Relaxed crystal structures

CuGaO (P4/nmm), relaxed in r2SCAN:
{"group": "P4/nmm", "origin": 2, "cell": {"a": 3.525, "c": 5.836}, "sites": [["Cu", "2a", 0.75, 0.25, 0], ["Ga", "2c", 0.25, 0.25, 0.3404], ["O", "2b", 0.75, 0.25, 0.5]]}

CuGaO (C2/m), relaxed in r2SCAN:
{"group": "C2/m", "cell": {"a": 24.219, "b": 3.073, "c": 5.753, "beta": 96.12}, "sites": [["Ga", "4i", 0.0393, 0, 0.7655], ["Ga", "4i", 0.0847, 0.5, 0.2782], ["O", "4i", 0.0812, 0, 0.0557], ["O", "4i", 0.0852, 0, 0.5226], ["O", "4i", -0.0027, 0.5, 0.7435], ["Cu", "4i", 0.1694, 0, 0.0685], ["Ga", "4i", 0.1696, 0, 0.6126], ["Cu", "4i", 0.2136, 0.5, 0.3664], ["Cu", "4i", 0.2262, 0.5, 0.8561]]}

CuGaO (P21/m), relaxed in r2SCAN:
{"group": "P2_1/m", "cell": {"a": 46.793, "b": 3.047, "c": 5.775, "beta": 89.81}, "sites": [["Ga", "2e", 0.0865, 0.25, 0.6218], ["Ga", "2e", 0.041, 0.25, 0.1248], ["Ga", "2e", 0.1044, 0.75, 0.1054], ["Ga", "2e", 0.0232, 0.75, 0.6401], ["O", "2e", 0.1056, 0.25, 0.8981], ["O", "2e", 0.022, 0.25, 0.8481], ["O", "2e", 0.1081, 0.25, 0.3494], ["O", "2e", 0.0195, 0.25, 0.3973], ["O", "2e", 0.0631, 0.75, 0.1315], ["O", "2e", 0.0646, 0.75, 0.6148], ["Ga", "2e", 0.2136, 0.75, 0.3677], ["Ga", "2e", 0.1691, 0.75, 0.8725], ["Ga", "2e", 0.2332, 0.25, 0.8609], ["Ga", "2e", 0.1504, 0.25, 0.3879], ["O", "2e", 0.2339, 0.75, 0.6435], ["O", "2e", 0.1498, 0.75, 0.5962], ["O", "2e", 0.2363, 0.75, 0.0984], ["O", "2e", 0.1473, 0.75, 0.1439], ["O", "2e", 0.1915, 0.25, 0.8775], ["O", "2e", 0.1919, 0.25, 0.3627], ["Cu", "2e", 0.2805, 0.75, 0.6145], ["Ga", "2e", 0.2803, 0.75, 0.1522], ["Cu", "2e", 0.3098, 0.25, 0.3761], ["Cu", "2e", 0.3048, 0.25, 0.8875], ["Cu", "2e", 0.3389, 0.75, 0.1137], ["Ga", "2e", 0.3369, 0.75, 0.6431], ["Cu", "2e", 0.366, 0.25, 0.3812], ["Cu", "2e", 0.3687, 0.25, 0.874], ["Ga", "2e", 0.3972, 0.75, 0.1326], ["Cu", "2e", 0.397, 0.75, 0.622], ["Cu", "2e", 0.4266, 0.25, 0.3811], ["Cu", "2e", 0.4266, 0.25, 0.8736], ["Cu", "2e", 0.4555, 0.75, 0.1298], ["Ga", "2e", 0.4571, 0.75, 0.6235], ["Cu", "2e", 0.4862, 0.25, 0.3643], ["Cu", "2e", 0.4847, 0.25, 0.8864]]}

CuGaO (C2/m), relaxed in r2SCAN:
{"group": "C2/m", "cell": {"a": 100.607, "b": 3.043, "c": 5.789, "beta": 92.22}, "sites": [["Ga", "4i", 0.0107, 0, 0.7565], ["Ga", "4i", 0.0188, 0.5, 0.2478], ["O", "4i", 0.0195, 0, 0.0397], ["O", "4i", 0.0206, 0, 0.4902], ["O", "4i", 0.0004, 0.5, 0.7424], ["Ga", "4i", 0.0701, 0.5, 0.5454], ["Ga", "4i", 0.0485, 0.5, 0.0317], ["Ga", "4i", 0.0779, 0, 0.0411], ["Ga", "4i", 0.0405, 0, 0.541], ["O", "4i", 0.0789, 0.5, 0.8291], ["O", "4i", 0.0398, 0.5, 0.7484], ["O", "4i", 0.0798, 0.5, 0.2774], ["O", "4i", 0.0387, 0.5, 0.2986], ["O", "4i", 0.0587, 0, 0.0455], ["O", "4i", 0.0598, 0, 0.5318], ["Ga", "4i", 0.1064, 0, 0.8139], ["Ga", "4i", 0.1004, 0.5, 0.3234], ["O", "4i", 0.0986, 0, 0.5291], ["O", "4i", 0.0978, 0, 0.0872], ["O", "4i", 0.1171, 0.5, 0.8268], ["O", "4i", 0.1196, 0.5, 0.3165], ["Ga", "4i", 0.1322, 0.5, 0.071], ["Ga", "4i", 0.1333, 0.5, 0.5545], ["Cu", "4i", 0.1482, 0, 0.294], ["Cu", "4i", 0.1461, 0, 0.8195], ["Cu", "4i", 0.1617, 0.5, 0.0477], ["Cu", "4i", 0.1605, 0.5, 0.5805], ["Ga", "4i", 0.174, 0, 0.3278], ["Cu", "4i", 0.175, 0, 0.8178], ["Cu", "4i", 0.1885, 0.5, 0.089], ["Cu", "4i", 0.1886, 0.5, 0.5764], ["Cu", "4i", 0.2023, 0, 0.3418], ["Ga", "4i", 0.2021, 0, 0.8424], ["Cu", "4i", 0.2159, 0.5, 0.1036], ["Cu", "4i", 0.2158, 0.5, 0.5992], ["Ga", "4i", 0.2301, 0, 0.3644], ["Cu", "4i", 0.2294, 0, 0.8571], ["Cu", "4i", 0.2429, 0.5, 0.1094], ["Cu", "4i", 0.2435, 0.5, 0.6315]]}

CuGaO (P-3), relaxed in r2SCAN:
{"group": "P-3", "cell": {"a": 5.022, "c": 36.35}, "sites": [["Ga", "2d", "1/3", "2/3", 0.0083], ["Ga", "2c", 0, 0, 0.053], ["Ga", "2d", "2/3", "1/3", 0.0696], ["Ga", "2d", "1/3", "2/3", 0.1142], ["Ga", "2c", 0, 0, 0.1308], ["Ga", "2d", "2/3", "1/3", 0.1767], ["Ga", "2d", "1/3", "2/3", 0.1916], ["Ga", "2c", 0, 0, 0.2346], ["O", "6g", 0.3633, 0.3334, 0.0306], ["O", "6g", 0.3033, -0.0002, 0.0919], ["O", "6g", 0.0287, 0.6663, 0.1533], ["O", "6g", 0.9727, 0.3368, 0.2145], ["Ga", "2d", "2/3", "1/3", 0.2596], ["Cu", "6g", 0.1669, 0.3286, 0.2938], ["Ga", "2d", "1/3", "2/3", 0.35], ["Cu", "6g", 0.8348, 0.6696, 0.3531], ["Ga", "2d", "2/3", "1/3", 0.4117], ["Cu", "6g", 0.1661, 0.332, 0.4118], ["Ga", "2d", "1/3", "2/3", 0.4705], ["Cu", "6g", 0.8338, 0.6684, 0.4707]]}

CuGaO (C2/m), relaxed in r2SCAN:
{"group": "C2/m", "cell": {"a": 12.234, "b": 3.047, "c": 47.884, "beta": 88.51}, "sites": [["O", "4i", 0.1653, 0, 0.0075], ["Ga", "4i", -0.182, 0.5, 0.0219], ["O", "4i", -0.0267, 0.5, 0.0288], ["Ga", "4i", 0.0535, 0, 0.0348], ["O", "4i", -0.2132, 0, 0.046], ["O", "4i", 0.0876, 0, 0.0718], ["Ga", "4i", -0.1789, 0, 0.0831], ["O", "4i", -0.0988, 0.5, 0.0891], ["Ga", "4i", 0.0565, 0.5, 0.096], ["O", "4i", -0.2907, 0, 0.1103], ["O", "4i", 0.0399, 0, 0.1254], ["Ga", "4i", -0.3072, 0.5, 0.1396], ["O", "4i", -0.1521, 0.5, 0.1468], ["Ga", "4i", -0.0716, 0, 0.1528], ["O", "4i", -0.3381, 0, 0.1638], ["O", "4i", -0.0379, 0, 0.1898], ["Ga", "4i", -0.3033, 0, 0.2007], ["O", "4i", -0.2259, 0.5, 0.2082], ["Ga", "4i", -0.0677, 0.5, 0.2144], ["O", "4i", -0.4155, 0, 0.2277], ["O", "4i", -0.1007, 0, 0.2417], ["Ga", "4i", -0.0601, 0, 0.2779], ["Ga", "4i", 0.1267, 0.5, 0.2642], ["Cu", "4i", 0.2758, 0, 0.2751], ["Cu", "4i", -0.0587, 0.5, 0.3168], ["Cu", "4i", 0.1074, 0, 0.3073], ["Cu", "4i", 0.2749, 0.5, 0.3156], ["Cu", "4i", -0.0551, 0, 0.3567], ["Cu", "4i", 0.1092, 0.5, 0.3508], ["Ga", "4i", 0.2771, 0, 0.3563], ["Cu", "4i", -0.0847, 0.5, 0.3974], ["Ga", "4i", 0.0828, 0, 0.396], ["Cu", "4i", 0.25, 0.5, 0.3978], ["Cu", "4i", -0.0817, 0, 0.4377], ["Cu", "4i", 0.087, 0.5, 0.4377], ["Cu", "4i", 0.2513, 0, 0.4388], ["Ga", "4i", -0.0936, 0.5, 0.4786], ["Cu", "4i", 0.0753, 0, 0.4791], ["Cu", "4i", 0.2391, 0.5, 0.4794]]}

CuGaO (C2/m), relaxed in r2SCAN:
{"group": "C2/m", "cell": {"a": 101.753, "b": 3.033, "c": 5.792, "beta": 91.68}, "sites": [["Ga", "4i", 0.0106, 0, 0.7546], ["Ga", "4i", 0.0186, 0.5, 0.2445], ["O", "4i", 0.0193, 0, 0.0361], ["O", "4i", 0.0204, 0, 0.487], ["O", "4i", 0.0004, 0.5, 0.7421], ["Ga", "4i", 0.0693, 0.5, 0.5337], ["Ga", "4i", 0.0481, 0.5, 0.0244], ["Ga", "4i", 0.0773, 0, 0.0242], ["Ga", "4i", 0.0401, 0, 0.5346], ["O", "4i", 0.078, 0.5, 0.8157], ["O", "4i", 0.0394, 0.5, 0.7428], ["O", "4i", 0.0791, 0.5, 0.2658], ["O", "4i", 0.0383, 0.5, 0.2922], ["O", "4i", 0.0583, 0, 0.0371], ["O", "4i", 0.0591, 0, 0.5212], ["Ga", "4i", 0.1065, 0, 0.8027], ["Ga", "4i", 0.0988, 0.5, 0.3142], ["O", "4i", 0.0978, 0, 0.5229], ["O", "4i", 0.097, 0, 0.0709], ["O", "4i", 0.117, 0.5, 0.8111], ["O", "4i", 0.1177, 0.5, 0.3046], ["Ga", "4i", 0.1288, 0, 0.3135], ["Ga", "4i", 0.1359, 0.5, 0.8177], ["Cu", "4i", 0.148, 0, 0.0862], ["Cu", "4i", 0.1483, 0, 0.5605], ["Cu", "4i", 0.1625, 0.5, 0.3195], ["Cu", "4i", 0.1619, 0.5, 0.8433], ["Ga", "4i", 0.1746, 0, 0.591], ["Cu", "4i", 0.1757, 0, 0.0838], ["Cu", "4i", 0.189, 0.5, 0.3518], ["Cu", "4i", 0.1892, 0.5, 0.8364], ["Cu", "4i", 0.2029, 0, 0.6011], ["Ga", "4i", 0.2024, 0, 0.1008], ["Cu", "4i", 0.2161, 0.5, 0.3588], ["Cu", "4i", 0.2163, 0.5, 0.8572], ["Ga", "4i", 0.2302, 0, 0.6115], ["Cu", "4i", 0.2296, 0, 0.119], ["Cu", "4i", 0.2436, 0.5, 0.3608], ["Cu", "4i", 0.2429, 0.5, 0.8822]]}

CuGaO (I4/mmm), relaxed in r2SCAN:
{"group": "I4/mmm", "cell": {"a": 8.063, "c": 5.315}, "sites": [["Cu", "8h", 0.1624, 0.1624, 0], ["O", "8i", 0.329, 0, 0], ["Ga", "8j", 0.2111, 0.5, 0]]}

CuGaO (C2/m), relaxed in r2SCAN:
{"group": "C2/m", "cell": {"a": 14.66, "b": 3.029, "c": 37.043, "beta": 87.43}, "sites": [["Ga", "4i", 0.1156, 0, 0.0143], ["Ga", "4i", 0.2672, 0.5, 0.0633], ["Ga", "4i", -0.0491, 0.5, 0.0639], ["O", "4i", 0.226, 0, 0.0356], ["O", "4i", -0.0089, 0, 0.0921], ["O", "4i", 0.33, 0, 0.0909], ["O", "4i", -0.111, 0, 0.0359], ["O", "4i", 0.1619, 0.5, 0.0968], ["O", "4i", 0.0554, 0.5, 0.0302], ["Ga", "4i", 0.3352, 0, 0.1413], ["Ga", "4i", 0.1023, 0, 0.1129], ["Ga", "4i", 0.4853, 0.5, 0.1928], ["Ga", "4i", 0.1713, 0.5, 0.1896], ["O", "4i", 0.4402, 0, 0.1664], ["O", "4i", 0.2191, 0, 0.2145], ["O", "4i", 0.5514, 0, 0.2192], ["O", "4i", 0.1049, 0, 0.1631], ["O", "4i", 0.3889, 0.5, 0.2321], ["O", "4i", 0.2738, 0.5, 0.1552], ["Ga", "4i", 0.3157, 0, 0.245], ["Ga", "4i", 0.5601, 0, 0.2698], ["Cu", "4i", 0.7284, 0, 0.2915], ["Cu", "4i", 0.9318, 0, 0.2963], ["Cu", "4i", 0.1064, 0, 0.3163], ["Ga", "4i", 0.315, 0, 0.3302], ["Cu", "4i", 0.4873, 0, 0.3458], ["Cu", "4i", 0.6889, 0, 0.359], ["Cu", "4i", 0.8738, 0, 0.3772], ["Ga", "4i", 0.0686, 0, 0.3886], ["Cu", "4i", 0.2558, 0, 0.4052], ["Cu", "4i", 0.4499, 0, 0.4198], ["Cu", "4i", 0.6392, 0, 0.4338], ["Ga", "4i", 0.8288, 0, 0.45], ["Cu", "4i", 0.0245, 0, 0.4631], ["Cu", "4i", 0.2085, 0, 0.4788], ["Cu", "4i", 0.4093, 0, 0.4925]]}

CuGaO (P-3), relaxed in r2SCAN:
{"group": "P-3", "cell": {"a": 4.992, "c": 18.942}, "sites": [["Ga", "2d", "1/3", "2/3", 0.0158], ["Ga", "2c", 0, 0, 0.1045], ["Ga", "2d", "2/3", "1/3", 0.1327], ["Ga", "2d", "1/3", "2/3", 0.2162], ["O", "6g", 0.362, 0.3332, 0.0593], ["O", "6g", 0.3061, 0.004, 0.1773], ["Ga", "2c", 0, 0, 0.2637], ["Cu", "6g", 0.5017, -0.0073, 0.3299], ["Ga", "2d", "2/3", "1/3", 0.4348], ["Cu", "6g", 0.1663, 0.3346, 0.4458]]}

CuGaO (C2/m), relaxed in r2SCAN:
{"group": "C2/m", "cell": {"a": 62.372, "b": 3.031, "c": 5.841, "beta": 91.96}, "sites": [["Cu", "4i", 0.1472, 0, 0.301], ["Cu", "4i", 0.1952, 0, 0.832], ["Cu", "4i", 0.1959, 0, 0.375], ["Cu", "4i", 0.2392, 0, 0.3724], ["Cu", "4i", 0.2394, 0, 0.8699], ["Cu", "4i", 0.2819, 0, 0.3848], ["Cu", "4i", 0.3249, 0, 0.8768], ["Cu", "4i", 0.3293, 0, 0.4279], ["Ga", "4i", 0.0301, 0, 0.2755], ["Ga", "4i", 0.0774, 0, 0.532], ["Ga", "4i", 0.1135, 0, 0.0777], ["Ga", "4i", 0.1555, 0, 0.869], ["Ga", "4i", 0.2833, 0, 0.8905], ["Ga", "4i", 0.3749, 0, 0.4596], ["Ga", "4i", 0.4347, 0, 0.9872], ["Ga", "4i", 0.4825, 0, 0.2429], ["O", "4i", 0.0009, 0, 0.7584], ["O", "4i", 0.0622, 0, 0.252], ["O", "4i", 0.0637, 0, 0.803], ["O", "4i", 0.1252, 0, 0.7668], ["O", "4i", 0.4039, 0, 0.9552], ["O", "4i", 0.4057, 0, 0.4748], ["O", "4i", 0.467, 0, 0.9635], ["O", "4i", 0.4687, 0, 0.5154]]}
